Relaxed structures: amorphous SiO2/HfO2 with an oxide layer of 75% Bi and 25% B

Each slab has the added oxide between SiO2 below and HfO2 above. Learned potentials melted, quenched and relaxed it. DFT then relaxed only its middle, for up to 12 steps.

A slab (B2Bi6Hf24O108Si24), relaxed in r2SCAN:
164
Lattice="10.5 0 0 0 10.5 0 0 0 29" pbc="T T F"
O 9.89 1.242 5.041
O 2.17 0.05 5.082
O 4.675 0.869 5.107
O 7.197 1.579 5.284
O 4.207 8.718 5.443
O 5.341 3.475 5.562
Si 0.76 0.581 5.734
Si 3.661 10.243 5.711
Si 5.706 1.906 5.827
O 4.379 6.017 5.821
O 2.787 3.875 5.923
Si 8.631 1.666 6.034
Si 4.265 4.461 6.276
Si 4.683 7.5 6.434
O 0.191 9.733 6.441
O 8.65 3.185 6.623
O 0.354 4.46 6.592
O 1.183 1.843 6.659
O 6.298 7.531 6.695
Si 1.56 3.396 6.871
O 8.454 5.859 6.998
Si 9.352 4.511 7.227
O 8.646 0.603 7.277
O 3.704 10.429 7.337
O 5.608 1.663 7.444
Si 7.62 7.162 7.582
O 8.622 8.437 7.579
Si 9.533 9.768 7.583
O 3.813 7.754 7.789
O 4.452 4.374 7.9
Si 4.726 0.668 8.367
O 2.054 3.38 8.416
O 9.582 4.357 8.823
O 10.437 9.744 8.923
Si 3.204 4.392 8.989
O 2.578 5.871 8.968
O 5.855 10.153 8.955
O 7.066 6.887 9.092
Si 3.287 7.286 9.209
O 3.762 1.112 9.616
O 2.125 8.267 9.707
Si 0.825 9.169 10.13
O 4.582 7.129 10.184
Si 10.045 4.136 10.339
Si 6.707 10.192 10.325
O 8.249 0.106 10.382
Si 6.184 7.196 10.424
O 3.761 4.133 10.485
O 9.964 2.574 10.709
O 0.953 4.797 10.755
O 1.548 10.437 10.844
Si 2.839 0.856 10.957
O 6.502 8.709 10.968
O 6.078 0.912 11.228
O 8.973 5.042 11.203
O 10.432 8.325 11.165
O 2.279 2.271 11.502
O 6.631 6.201 11.613
Bi 8.544 1.658 11.88
Si 3.289 3.472 11.884
Bi 0.642 6.46 12.109
O 3.812 0.298 12.183
Si 7.797 5.271 12.316
Si 5.127 1.228 12.507
O 4.618 2.77 12.522
O 2.723 7.514 12.661
O 7.253 3.88 12.854
O 9.616 0.129 13.063
O 2.707 4.395 13.07
Bi 8.367 8.759 13.245
O 8.621 6.296 13.347
O 6.07 1.09 13.793
B 3.19 7.697 13.805
O 0.994 5.734 14.343
O 10.117 8.219 14.349
Bi 0.735 10.139 14.358
Si 2.046 4.511 14.585
O 9.064 4.174 14.897
Bi 6.321 2.889 14.959
O 3.632 7.954 14.965
O 1.311 3.17 15.095
O 7.698 9.39 15.128
Hf 9.61 6.054 15.239
O 3.25 5.049 15.559
O 10.232 0.83 15.787
O 7.98 1.999 15.977
O 2.863 10.485 16.02
Hf 9.987 2.996 16.098
O 5.71 5.786 16.168
O 7.943 6.565 16.161
O 4.994 1.753 16.305
Hf 8.354 0.07 16.455
O 1.158 8.149 16.637
O 0.136 5.014 16.733
Si 4.244 5.425 16.784
B 6.771 6.442 16.82
Hf 3.009 8.646 16.84
Si 3.871 0.873 16.958
O 3.731 6.776 17.635
O 4.332 4.168 17.773
O 4.473 10.046 17.837
O 9.659 9.787 17.94
O 7.175 10.355 18.047
O 2.953 1.662 18.071
O 9.456 3.201 18.123
O 6.594 6.904 18.089
Hf 0.251 8.143 18.483
O 9.385 6.662 18.573
Hf 0.281 4.863 18.725
O 2.208 9.002 18.881
O 1.463 6.524 19.237
O 1.813 3.726 19.281
Hf 3.662 3.317 19.408
Hf 5.743 10.161 19.485
O 7.13 4.728 19.718
Hf 7.733 6.641 19.695
Hf 8.654 10.276 19.712
Bi 2.19 0.431 19.85
Hf 8.252 3.088 19.818
Hf 3.369 6.883 19.754
O 7.109 1.325 19.982
O 7.186 8.753 20.038
O 4.343 1.318 20.17
O 9.736 1.43 20.247
O 4.231 5.146 20.22
O 4.505 8.506 20.221
O 9.646 4.729 20.319
O 9.993 8.754 20.271
O 3.218 3.236 21.881
O 8.469 3.229 21.877
O 3.211 6.745 21.885
O 8.462 6.739 21.878
O 3.209 10.243 21.882
O 8.459 10.24 21.876
O 0.496 3.237 22.07
O 5.745 3.238 22.07
O 0.489 6.739 22.077
O 5.737 6.74 22.079
O 0.487 10.24 22.076
O 5.737 10.238 22.078
Hf 4.624 1.489 22.365
Hf 9.874 1.489 22.362
Hf 4.629 4.987 22.366
Hf 9.88 4.985 22.361
Hf 4.622 8.491 22.37
Hf 9.874 8.49 22.363
Hf 1.961 3.237 23.464
Hf 7.213 3.234 23.461
Hf 1.96 6.739 23.467
Hf 7.212 6.737 23.463
Hf 1.957 10.24 23.467
Hf 7.21 10.238 23.463
O 3.252 1.49 23.839
O 8.503 1.484 23.836
O 3.256 4.988 23.835
O 8.507 4.984 23.829
O 3.251 8.495 23.843
O 8.503 8.489 23.833
O 0.81 1.493 23.891
O 6.062 1.491 23.891
O 0.816 4.987 23.89
O 6.068 4.985 23.89
O 0.81 8.49 23.89
O 6.063 8.488 23.893

A slab (B2Bi6Hf24O108Si24), relaxed in r2SCAN:
164
Lattice="10.5 0 0 0 10.5 0 0 0 29" pbc="T T F"
O 2.688 8.373 5.034
O 8.114 7.74 5.131
O 5.634 8.903 5.074
O 8.917 5.226 5.367
O 0.233 7.231 5.356
O 9.83 2.774 5.579
O 2.514 5.866 5.704
Si 4.132 8.754 5.736
O 7.098 3.295 5.783
Si 9.237 6.753 5.794
O 1.936 1.716 5.855
Si 1.753 7.309 5.882
Si 7.04 8.724 5.878
O 4.581 2.198 6.044
O 4.945 4.82 6.025
Si 8.638 3.799 6.08
O 7.721 10.191 6.097
O 3.812 10.216 6.344
Si 0.407 1.832 6.406
Si 5.612 3.394 6.448
O 10.269 0.332 6.451
Si 3.354 1.25 6.556
Si 3.883 5.871 6.599
O 4.424 7.41 6.624
Si 8.854 0.055 7.21
O 9.16 6.843 7.417
O 6.888 8.104 7.4
O 1.863 7.658 7.501
O 8.757 3.938 7.707
O 0.353 2.418 7.944
O 3.043 1.366 8.124
O 8.46 1.379 8.06
O 5.71 3.415 8.052
O 3.432 5.638 8.154
Si 8.254 7.881 8.272
O 9.001 9.326 8.254
Si 9.342 2.672 8.538
Si 2.546 6.866 8.779
Si 5.644 3.738 9.621
O 7.87 7.12 9.648
O 3.167 8.124 9.569
Si 3.463 1.487 9.681
O 1.576 6.1 9.829
O 4.239 0.076 10.028
O 4.318 2.857 10.033
O 5.751 5.359 9.951
O 5.616 8.165 10.039
O 9.349 2.847 10.109
Si 6.45 6.819 10.396
Si 4.253 8.976 10.386
O 6.792 3.025 10.502
O 2.145 1.723 10.602
Si 8.196 2.797 11.241
Si 1.088 6.103 11.381
O 10.387 5.013 11.534
O 0.482 7.539 11.767
Si 1.65 1.155 12.038
O 8.286 1.371 12.016
O 6.666 6.787 11.989
O 4.012 8.848 11.959
O 1.439 10.1 11.95
O 8.47 3.939 12.353
O 2.238 5.718 12.474
O 0.293 1.865 12.607
B 9.698 4.546 12.61
Bi 3.756 4.031 12.807
O 2.859 1.511 13.098
Si 9.42 1.147 13.177
Hf 0.714 8.766 13.246
O 5.453 5.02 13.544
Si 6.13 6.473 13.491
Si 4.033 8.758 13.561
O 9.701 10.114 13.619
O 5.167 2.346 13.899
O 10.071 4.597 13.916
O 5.062 7.592 13.984
O 2.536 8.51 14.118
O 4.633 10.191 14.119
Si 4.033 1.23 14.192
O 7.372 6.399 14.51
O 10.206 7.56 14.518
O 8.89 1.731 14.592
O 2.901 4.086 14.697
Bi 1.171 5.575 14.816
Bi 6.925 3.296 15.182
O 3.565 1.281 15.725
Hf 8.705 7.153 15.708
Hf 9.213 0.27 16.023
O 8.277 8.976 16.092
O 0.635 10.481 16.153
O 6.676 1.445 16.424
O 5.831 4.569 16.529
O 10.068 5.988 16.585
Hf 4.979 0.268 16.785
Bi 3.711 4.903 16.751
O 5.674 8.975 16.762
O 1.161 4.379 16.964
Bi 1.239 1.71 17.439
O 9.551 1.756 17.358
O 8.024 3.657 17.413
B 0.246 5.221 17.535
O 3.565 3.185 17.932
O 7.86 6.907 17.974
Bi 1.67 8.783 17.98
O 3.387 10.302 18.012
O 2.88 6.983 18.078
O 8.379 10.275 18.145
Hf 6.947 8.773 18.269
Hf 7.618 1.859 18.377
Hf 6.963 4.935 18.428
O 5.889 0.383 18.691
O 10.492 5.485 18.84
O 5.087 5.476 18.883
O 0.802 0.363 19.07
O 6.226 3.145 19.26
O 0.04 8.358 19.365
O 5.399 8.382 19.53
Hf 3.92 6.865 19.745
Hf 4.259 3.448 19.763
Hf 9.307 6.778 19.784
Hf 4.27 10.241 19.83
Hf 9.58 10.233 19.831
O 8.39 1.399 20.187
O 3.475 1.598 20.227
O 7.962 5.309 20.184
O 8.166 8.587 20.195
O 2.901 8.7 20.214
O 3.07 5.049 20.313
O 4.209 3.336 21.907
O 9.46 3.328 21.909
O 4.215 6.828 21.907
O 9.464 6.831 21.906
O 4.214 10.326 21.91
O 9.463 10.328 21.909
O 1.684 3.329 22.104
O 6.934 3.33 22.103
O 1.69 6.831 22.099
O 6.939 6.831 22.106
O 1.687 10.33 22.104
O 6.937 10.328 22.101
Hf 2.8 1.58 22.393
Hf 8.051 1.58 22.393
Hf 2.803 5.08 22.391
Hf 8.051 5.08 22.392
Hf 2.806 8.581 22.393
Hf 8.056 8.58 22.394
Hf 0.214 3.328 23.493
Hf 5.463 3.33 23.491
Hf 0.221 6.829 23.488
Hf 5.468 6.829 23.493
Hf 0.218 10.327 23.492
Hf 5.471 10.328 23.491
O 1.364 1.578 23.92
O 4.174 1.585 23.862
O 6.614 1.578 23.916
O 9.423 1.58 23.866
O 1.364 5.08 23.914
O 4.171 5.083 23.867
O 6.613 5.078 23.917
O 9.424 5.082 23.863
O 1.37 8.578 23.916
O 4.179 8.579 23.867
O 6.62 8.581 23.918
O 9.43 8.581 23.866

A slab (B2Bi6Hf24O108Si24), relaxed in r2SCAN:
164
Lattice="10.5 0 0 0 10.5 0 0 0 30" pbc="T T F"
O 8.064 9.692 5.476
O 6.904 7.275 5.718
O 8.141 2.042 5.918
O 1.685 6.778 5.987
O 9.667 7.594 5.992
O 1.143 9.414 5.981
O 4.306 6.373 6.114
Si 8.178 8.204 6.181
O 1.596 1.596 6.295
O 2.412 4.269 6.355
Si 8.206 0.493 6.471
Si 0.683 7.931 6.515
Si 2.838 5.842 6.641
O 10.346 3.455 6.67
Si 5.647 7.048 6.77
Si 0.858 0.258 6.863
Si 1.409 3.101 6.928
O 9.749 0.4 6.985
Si 8.802 3.103 6.994
O 8.108 4.556 7.169
O 5.395 8.51 7.499
O 6.993 0.261 7.566
O 7.948 8.412 7.802
O 6.148 6.028 7.918
O 0.767 7.976 8.146
O 2.857 6.079 8.235
Si 6.639 9.309 8.234
O 8.52 2.298 8.391
O 1.36 10.481 8.386
O 1.627 2.932 8.515
Si 7.375 5.182 8.486
Si 0.899 9.18 9.236
O 8.461 6.035 9.314
O 6.852 3.969 9.42
Si 7.759 2.699 9.796
Si 3.191 5.723 9.806
O 6.448 9.375 9.808
Si 1.977 3.187 10.046
O 3.312 4.109 10.029
O 4.581 6.318 10.4
O 2.066 8.842 10.374
O 10.309 9.453 10.429
O 6.829 1.578 10.495
O 1.942 6.237 10.713
O 0.795 3.993 10.789
O 2.087 1.803 10.876
O 8.757 3.26 10.943
Si 8.43 6.355 10.896
O 8.316 7.949 11.121
Si 7.049 8.895 11.234
O 7.03 5.773 11.504
Si 0.838 5.431 11.587
O 9.787 5.893 11.58
Si 0.935 9.032 11.622
Si 5.55 6.42 11.703
O 5.8 8.048 11.881
Si 6.654 1.143 12.081
O 10.096 1.416 12.079
Si 1.202 1.442 12.207
O 7.317 10.149 12.165
Bi 3.963 9.771 12.251
Si 9.053 2.623 12.408
O 1.581 10.373 12.424
O 5.146 1.07 12.607
O 0.732 7.906 12.667
O 7.629 2.09 12.959
O 4.9 5.874 13.044
O 1.303 5.087 13.095
O 1.608 2.445 13.404
O 9.738 3.576 13.502
Si 0.802 3.79 13.969
O 3.642 9.013 14.042
Si 5.248 6.2 14.643
Bi 9.63 7.26 14.683
O 6.445 7.269 14.796
Bi 4.09 3.367 15.201
O 5.824 4.768 15.245
O 3.849 6.511 15.341
O 1.134 3.984 15.493
Hf 2.602 8.182 15.568
O 9.172 5.482 15.711
O 0.912 6.938 15.734
O 1.28 9.783 15.763
O 7.037 0.232 15.974
B 6.568 1.512 15.988
O 7.407 2.576 15.961
O 5.172 1.721 16.085
O 8.732 8.612 16.13
Hf 7.567 4.476 16.659
Bi 6.62 8.273 16.712
B 1.554 0.085 16.835
O 2.457 1.112 16.817
Bi 9.028 0.066 16.952
O 3.588 8.926 17.025
O 3.712 3.755 17.107
Hf 0.475 5.17 17.089
O 7.407 6.403 17.586
O 9.21 3.909 17.668
Hf 3.994 1.547 17.984
O 2.112 6.039 18.007
O 0.758 10.367 17.994
O 6.142 4.007 18.102
O 5.452 0.097 18.378
O 4.833 7.018 18.431
O 0.984 3.554 18.489
O 10.147 6.454 18.595
O 8.095 9.658 18.61
Hf 4.213 5.179 18.671
Hf 4.205 8.877 18.952
O 3.07 0.306 19.349
O 3.804 2.978 19.386
Hf 9.636 3.281 19.521
O 8.1 1.925 19.573
Bi 8.233 6.738 19.568
Hf 1.313 6.703 19.849
O 2.509 8.38 19.827
Hf 6.797 0.046 19.936
Hf 6.514 3.399 20.006
Hf 1.282 10.165 19.956
O 8.192 4.63 20.051
Hf 2.057 3.448 20.17
O 2.843 5.276 20.223
O 0.48 1.7 20.409
O 5.407 4.986 20.44
O 5.675 8.893 20.386
O 5.668 1.608 20.538
O 0.145 8.515 20.473
O 0.317 4.839 20.552
O 1.539 3.321 22.129
O 6.794 3.317 22.137
O 1.543 6.816 22.129
O 6.794 6.811 22.134
O 1.539 10.314 22.128
O 6.788 10.32 22.136
O 4.264 3.317 22.322
O 9.515 3.321 22.333
O 4.267 6.817 22.331
O 9.515 6.82 22.326
O 4.263 10.319 22.331
O 9.508 10.317 22.32
Hf 0.124 1.567 22.609
Hf 5.379 1.569 22.62
Hf 0.13 5.071 22.614
Hf 5.381 5.066 22.617
Hf 0.128 8.57 22.611
Hf 5.377 8.568 22.617
Hf 2.791 3.316 23.713
Hf 8.042 3.318 23.724
Hf 2.791 6.816 23.717
Hf 8.044 6.817 23.719
Hf 2.788 10.316 23.715
Hf 8.042 10.316 23.718
O 1.492 1.567 24.081
O 3.933 1.571 24.141
O 6.745 1.571 24.096
O 9.187 1.562 24.137
O 1.493 5.072 24.091
O 3.935 5.062 24.136
O 6.745 5.067 24.095
O 9.189 5.072 24.142
O 1.495 8.569 24.086
O 3.937 8.566 24.141
O 6.748 8.566 24.087
O 9.19 8.569 24.139

A slab (B2Bi6Hf24O108Si24), relaxed in r2SCAN:
164
Lattice="10.5 0 0 0 10.5 0 0 0 29" pbc="T T F"
O 3.106 8.949 5.003
O 0.48 10.253 5.032
O 5.95 8.423 5.154
O 4.925 0.256 5.484
O 8.492 9.428 5.591
O 8.967 1.576 5.732
Si 4.584 9.181 5.681
Si 1.683 9.349 5.726
O 7.892 6.78 5.829
Si 9.61 0.079 5.91
Si 7.364 8.308 5.998
O 0.907 7.991 6.12
O 6.48 2.259 6.247
O 8.209 4.13 6.423
O 10.202 5.732 6.542
Si 5.309 1.259 6.688
Si 8.014 2.541 6.654
Si 8.597 5.654 6.773
O 2.145 10.183 7.038
O 3.987 2.076 7.056
Si 0.682 6.831 7.198
O 4.511 8.769 7.275
O 10.131 0.107 7.468
O 2.105 6.207 7.569
O 7.072 8.589 7.582
Si 1.116 0.447 8.031
O 5.833 0.377 7.95
O 1.533 2.036 8.016
O 8.243 2.182 8.226
Si 5.747 9.278 8.22
Si 3.064 2.583 8.254
O 3.358 4.165 8.322
O 8.265 6.064 8.323
O 0.012 7.313 8.602
Si 2.675 5.5 8.889
Si 9.061 7.084 9.317
O 1.42 10.234 9.438
O 3.458 1.933 9.686
O 8.78 8.654 9.651
Si 8.158 1.904 9.799
O 3.592 6.479 9.789
O 5.873 9.001 9.822
O 9.346 0.784 9.905
O 1.428 4.993 9.851
O 6.631 1.523 10.289
Si 9.275 9.854 10.624
O 8.731 6.351 10.728
O 8.576 3.036 10.892
Si 1.664 9.82 10.978
O 2.564 8.494 11.158
Si 3.107 1.987 11.266
Si 3.276 7.041 11.309
Si 6.568 9.28 11.29
Si 1.506 4.706 11.457
O 0.124 9.519 11.476
O 7.984 10.071 11.556
O 2.358 0.602 11.706
O 2.179 3.243 11.674
Si 5.955 1.392 11.792
O 4.551 2.165 11.981
Si 7.741 6.502 12.002
O 7.016 7.942 12.038
O 5.578 10.313 12.049
O 2.395 5.91 12.059
O 0.095 4.76 12.207
O 6.431 5.567 12.161
O 4.592 7.126 12.203
Si 8.51 2.686 12.495
O 7.066 1.969 12.823
O 9.779 1.795 12.936
B 5.458 6.276 12.912
O 8.77 6.446 13.277
O 8.489 3.995 13.426
Si 9.697 5.094 13.537
O 0.903 7.764 14.005
O 5.452 6.282 14.232
Bi 9.706 8.812 14.352
Hf 0.214 1.817 14.691
O 2.243 2.273 14.869
O 10.456 4.98 14.909
O 4.396 0.961 15.017
B 3.336 1.6 14.954
O 0.28 10.479 14.954
Bi 4.76 8.536 15.311
O 9.219 2.294 15.818
Bi 7.087 1.64 15.909
Bi 1.232 6.735 15.862
Bi 6.924 5.634 16.081
O 6.157 3.598 16.288
O 9.958 7.998 16.281
O 6.278 9.627 16.314
O 2.953 8.294 16.445
O 5.574 7.149 16.836
O 7.502 1.977 17.948
O 1.158 2.139 18.046
Bi 9.816 3.4 18.115
O 1.219 4.733 18.137
O 7.565 4.837 18.108
O 8.035 7.419 18.105
O 4.38 2.092 18.162
O 0.955 7.38 18.168
Hf 6.411 8.749 18.189
O 0.917 9.925 18.205
O 8.123 9.941 18.177
O 4.377 4.67 18.273
Hf 9.725 8.589 18.442
Hf 2.576 8.752 18.409
O 4.443 9.623 18.352
Hf 6.03 3.368 18.535
Hf 2.739 3.319 18.647
O 2.906 7.165 19.64
O 6.066 7.176 19.637
Hf 4.461 0.692 19.715
Hf 0.922 0.796 19.7
Hf 7.915 0.767 19.707
O 9.637 1.917 19.7
Hf 0.96 6 19.7
Hf 7.933 6.083 19.69
Hf 4.496 5.967 19.8
O 9.715 7.199 19.948
O 6.154 1.928 20.021
O 9.695 4.706 20.04
O 2.7 1.913 20.073
O 6.288 9.887 20.085
O 2.672 4.645 20.241
O 6.197 4.638 20.217
O 2.644 9.919 20.165
O 9.717 9.912 20.178
O 0.945 0.541 21.833
O 4.446 0.541 21.837
O 7.946 0.542 21.836
O 0.947 5.793 21.842
O 4.446 5.789 21.839
O 7.95 5.793 21.839
O 0.95 3.265 22.031
O 4.449 3.262 22.033
O 7.949 3.265 22.036
O 0.95 8.514 22.034
O 4.45 8.512 22.031
O 7.948 8.514 22.033
Hf 2.7 4.379 22.322
Hf 6.199 4.377 22.321
Hf 9.699 4.38 22.324
Hf 2.7 9.626 22.316
Hf 6.2 9.628 22.32
Hf 9.698 9.628 22.317
Hf 0.949 1.79 23.419
Hf 4.448 1.79 23.422
Hf 7.949 1.79 23.422
Hf 0.948 7.043 23.427
Hf 4.448 7.041 23.423
Hf 7.948 7.042 23.424
O 2.698 0.495 23.787
O 6.199 0.494 23.794
O 9.698 0.495 23.789
O 2.699 2.936 23.847
O 6.197 2.936 23.848
O 9.701 2.936 23.846
O 2.7 5.745 23.795
O 6.199 5.745 23.792
O 9.698 5.747 23.798
O 2.7 8.187 23.847
O 6.197 8.187 23.847
O 9.698 8.189 23.846

A slab (B2Bi6Hf24O108Si24), relaxed in r2SCAN:
164
Lattice="10.5 0 0 0 10.5 0 0 0 29" pbc="T T F"
O 5.563 3.87 5.033
O 8.309 4.967 5.048
O 2.836 3.386 5.268
O 0.028 6.51 5.307
O 0.514 9.245 5.423
O 0.252 3.848 5.531
O 1.137 1.319 5.725
Si 7.028 4.199 5.735
Si 9.777 5.136 5.769
O 6.629 0.207 5.928
O 9.182 0.542 5.947
O 7.637 2.713 5.944
Si 4.324 3.213 5.91
O 4.456 1.588 6.038
Si 1.472 2.885 6.004
Si 0.607 7.782 6.137
O 4.326 9.26 6.087
Si 0.201 0.11 6.258
Si 7.81 1.194 6.443
Si 5.103 0.162 6.48
O 2.194 7.564 6.455
O 6.644 5.121 7.03
Si 3.623 8.075 7.026
O 4.559 6.758 7.239
O 4.365 4.037 7.332
O 9.522 5.233 7.357
O 10.154 7.907 7.46
O 1.792 2.909 7.596
Si 5.218 5.362 7.798
O 0.399 10.289 7.88
O 7.838 1.337 8.045
O 5.194 0.178 8.087
O 3.38 8.829 8.451
Si 10.381 8.952 8.693
Si 9.349 4.659 8.848
Si 1.425 3.158 9.119
O 7.963 3.859 9.095
O 10.36 3.452 9.16
Si 4.454 9.771 9.232
Si 7.703 2.259 9.381
O 5.354 5.497 9.381
O 9.046 9.226 9.573
O 0.841 8.088 9.703
O 2.171 4.423 9.811
O 9.666 5.901 9.841
O 1.716 1.794 9.901
O 6.172 2.189 9.873
O 5.492 8.867 10.063
O 3.662 0.106 10.348
Si 0.144 6.934 10.628
O 8.549 1.741 10.655
Si 2.928 1.407 10.885
O 3.933 2.68 10.909
Si 5.31 5.587 10.988
Si 5.51 2.703 11.244
Si 8.963 9.124 11.213
Si 2.327 4.974 11.336
O 3.776 5.662 11.516
O 1.223 6.152 11.513
O 5.968 4.229 11.595
O 6.116 6.853 11.571
Si 5.956 8.498 11.578
O 9.673 7.722 11.668
O 7.454 9.116 11.743
O 9.842 10.329 11.819
Si 9.252 1.336 12.07
O 10.427 2.443 12.271
O 2.304 1.254 12.362
O 5.848 1.703 12.455
O 2.041 3.901 12.503
O 5.026 9 12.776
Si 1.384 2.476 12.977
O 8.371 1.27 13.4
Bi 9.051 5.619 13.536
B 5.335 1.695 13.745
O 4.468 2.649 14.157
O 5.743 0.656 14.573
O 1.302 2.228 14.55
O 0.226 5.029 14.611
O 8.995 7.594 14.561
Hf 5.057 9.166 14.796
O 5.747 7.255 14.858
O 7.645 5.229 14.993
Bi 4.633 5.328 14.954
O 3.03 6.659 15.089
Bi 8 0.573 15.393
B 9.866 8.224 15.464
Bi 3.003 1.907 15.731
O 3.467 9.616 15.835
O 9.698 9.576 15.778
Hf 1.443 5.809 15.909
O 6.834 9.275 15.917
O 2.955 4.156 16.135
Hf 7.267 6.862 16.182
O 0.3 7.578 16.27
O 5.672 5.668 16.97
O 1.748 2.26 17.643
O 8.259 5.636 17.619
O 8.259 8.088 17.658
O 5.061 8.246 17.673
Bi 6.843 3.903 17.818
O 1.355 5.276 17.84
O 8.385 0.183 17.884
O 5.005 0.297 17.907
Hf 3.33 9.387 17.888
O 1.348 10.147 17.869
Hf 10.019 9.291 17.961
O 4.722 3.184 18.111
Hf 6.639 9.361 18.239
Hf 2.823 3.803 18.326
O 2.657 7.703 18.769
Bi 4.999 6.566 19.235
O 10.242 7.729 19.213
Hf 1.345 1.179 19.361
O 10.159 2.334 19.378
Hf 8.494 6.546 19.383
Hf 4.886 1.5 19.493
O 6.811 2.39 19.458
Hf 1.277 6.404 19.506
Hf 8.518 1.338 19.571
O 6.764 7.769 19.611
O 6.746 5.09 19.694
O 2.997 2.398 19.822
O 10.085 10.304 19.842
O 3.211 10.377 19.772
O 2.933 5.106 19.914
O 6.614 10.433 19.95
O 10.053 5.293 19.976
O 1.361 1.024 21.552
O 4.865 1.022 21.551
O 8.364 1.026 21.552
O 1.37 6.274 21.565
O 4.869 6.274 21.565
O 8.371 6.279 21.571
O 1.369 8.995 21.748
O 4.867 8.992 21.749
O 1.365 3.748 21.756
O 4.868 3.747 21.753
O 8.367 3.751 21.76
O 8.368 8.997 21.757
Hf 3.117 4.862 22.045
Hf 3.118 10.111 22.031
Hf 6.616 10.11 22.035
Hf 10.119 10.113 22.033
Hf 6.617 4.865 22.05
Hf 10.118 4.865 22.052
Hf 1.364 2.272 23.139
Hf 4.865 2.272 23.138
Hf 8.364 2.273 23.141
Hf 1.371 7.528 23.146
Hf 4.868 7.526 23.148
Hf 8.37 7.529 23.153
O 3.115 0.979 23.503
O 6.614 0.978 23.508
O 10.113 0.978 23.508
O 3.12 6.231 23.52
O 6.618 6.231 23.525
O 10.125 6.232 23.528
O 3.115 3.42 23.569
O 6.614 3.42 23.572
O 10.115 3.419 23.574
O 3.119 8.676 23.567
O 6.616 8.674 23.569
O 10.122 8.675 23.567

A slab (B2Bi6Hf24O108Si24), relaxed in r2SCAN:
164
Lattice="10.5 0 0 0 10.5 0 0 0 29" pbc="T T F"
O 8.124 0.929 5.023
O 9.106 3.44 5.223
O 7.974 6.078 5.167
O 7.489 8.835 5.24
O 5.513 0.102 5.336
O 0.269 1.223 5.295
Si 9.298 1.867 5.661
Si 7.098 10.354 5.685
O 2.879 0.58 5.835
O 4.642 2.486 5.928
Si 8.251 4.642 5.945
Si 7.268 7.373 5.92
O 5.643 7.14 5.96
O 6.774 4.021 6.145
O 1.047 9.253 6.1
Si 1.318 0.357 6.215
Si 4.408 0.924 6.219
O 4.247 4.987 6.182
O 2.831 7.26 6.279
Si 5.257 3.793 6.614
Si 4.265 6.544 6.602
Si 1.547 7.996 7.006
O 7.22 0.104 7.296
O 9.171 1.807 7.281
O 9.016 5.047 7.335
O 0.276 7.023 7.288
O 8.074 7.434 7.354
O 4.71 0.629 7.809
O 1.049 0.831 7.752
Si 9.333 6.546 7.909
O 5.75 8.758 8.113
O 5.366 3.629 8.227
O 4.401 6.579 8.224
Si 10.263 1.562 8.433
O 2.059 8.61 8.413
Si 6.03 10.327 8.35
O 2.837 3.448 8.787
O 0.177 3.043 8.967
Si 5.192 7.643 9.144
Si 4.312 3.609 9.467
O 9.455 6.574 9.529
O 9.665 0.663 9.642
Si 1.578 3.119 9.741
O 6.414 0.098 9.886
Si 2.542 8.342 9.903
O 2.087 6.799 10.126
O 6.27 6.978 10.129
O 4.138 8.404 10.107
O 1.817 1.64 10.308
O 4.101 4.969 10.399
O 4.597 2.413 10.521
O 9.73 8.818 10.826
O 1.59 4.283 10.87
Si 2.656 5.514 10.913
O 2.024 9.511 10.858
Si 9.521 7.221 11.028
Si 9.617 10.41 11.082
Si 1.856 0.503 11.441
Si 6.649 10.379 11.485
Si 6.582 7.25 11.72
O 8.205 0.241 11.809
O 8.163 6.935 11.849
O 0.331 0.458 12.048
O 0.165 6.587 11.989
O 6.359 8.861 11.98
Si 4.459 1.934 12.098
O 5.71 0.888 12.326
O 3.109 0.974 12.351
O 2.731 6.058 12.453
O 5.773 6.381 12.79
O 4.488 3.159 13.099
Si 1.284 6.7 13.172
O 1.531 8.227 13.57
Bi 4.367 5.295 13.988
O 1.116 5.669 14.376
O 3.966 7.307 14.974
Bi 10.137 4.294 15.071
Bi 2.759 9.105 15.116
Bi 6.035 7.887 15.705
O 6.088 5.635 15.771
O 9.212 5.867 16.047
Bi 6.425 1.573 16.136
Bi 9.963 0.43 16.431
O 7.898 3.027 16.422
O 0.935 3.499 16.426
O 1.049 9.157 16.459
O 7.853 0.051 16.585
O 4.911 3.753 16.579
O 4.594 9.301 16.554
B 5.824 4.759 16.709
O 8.563 8.041 16.666
B 9.402 6.962 16.816
O 10.271 7.043 17.923
O 6.144 7.547 17.906
O 9.847 1.914 18.063
O 6.366 4.76 18.126
O 6.13 2.105 18.195
O 2.817 2.197 18.241
O 2.83 7.475 18.251
O 9.808 9.832 18.303
Hf 1.102 3.419 18.443
O 2.789 4.71 18.383
Hf 7.865 8.862 18.417
O 2.739 9.996 18.424
Hf 8.083 3.379 18.479
O 9.748 4.487 18.458
Hf 1.159 8.629 18.516
O 6.2 9.965 18.522
Hf 4.389 3.41 18.621
Hf 4.429 8.79 18.567
O 8.093 7.242 19.656
Hf 9.863 6.012 19.798
Hf 2.798 6.124 19.817
Hf 6.317 6.111 19.764
Hf 9.822 0.775 19.866
Hf 2.748 0.88 19.861
Hf 6.235 0.872 19.918
O 8.039 1.995 19.934
O 0.992 1.998 20.019
O 4.635 7.239 20.002
O 4.522 2.017 20.125
O 1.019 7.242 20.061
O 1.048 4.724 20.246
O 4.63 4.72 20.218
O 7.932 4.739 20.248
O 0.978 9.944 20.258
O 4.48 9.992 20.313
O 8.09 9.965 20.258
O 2.783 0.612 21.938
O 6.283 0.613 21.94
O 9.783 0.605 21.941
O 2.784 5.864 21.942
O 6.283 5.865 21.945
O 9.787 5.855 21.945
O 2.784 3.338 22.138
O 6.287 3.339 22.133
O 9.785 3.329 22.135
O 2.785 8.586 22.14
O 6.283 8.586 22.138
O 9.784 8.579 22.126
Hf 1.034 4.451 22.427
Hf 4.535 4.455 22.423
Hf 8.037 4.453 22.427
Hf 1.033 9.7 22.419
Hf 4.533 9.703 22.425
Hf 8.035 9.702 22.42
Hf 2.783 1.865 23.523
Hf 6.284 1.869 23.522
Hf 9.783 1.862 23.526
Hf 2.783 7.115 23.529
Hf 6.283 7.118 23.529
Hf 9.784 7.117 23.524
O 1.032 0.57 23.891
O 4.531 0.575 23.894
O 8.033 0.572 23.893
O 4.536 3.015 23.948
O 1.036 5.822 23.899
O 4.532 5.824 23.897
O 8.034 5.824 23.898
O 8.037 8.266 23.949
O 1.032 3.011 23.956
O 8.034 3.014 23.953
O 1.029 8.264 23.95
O 4.534 8.266 23.957
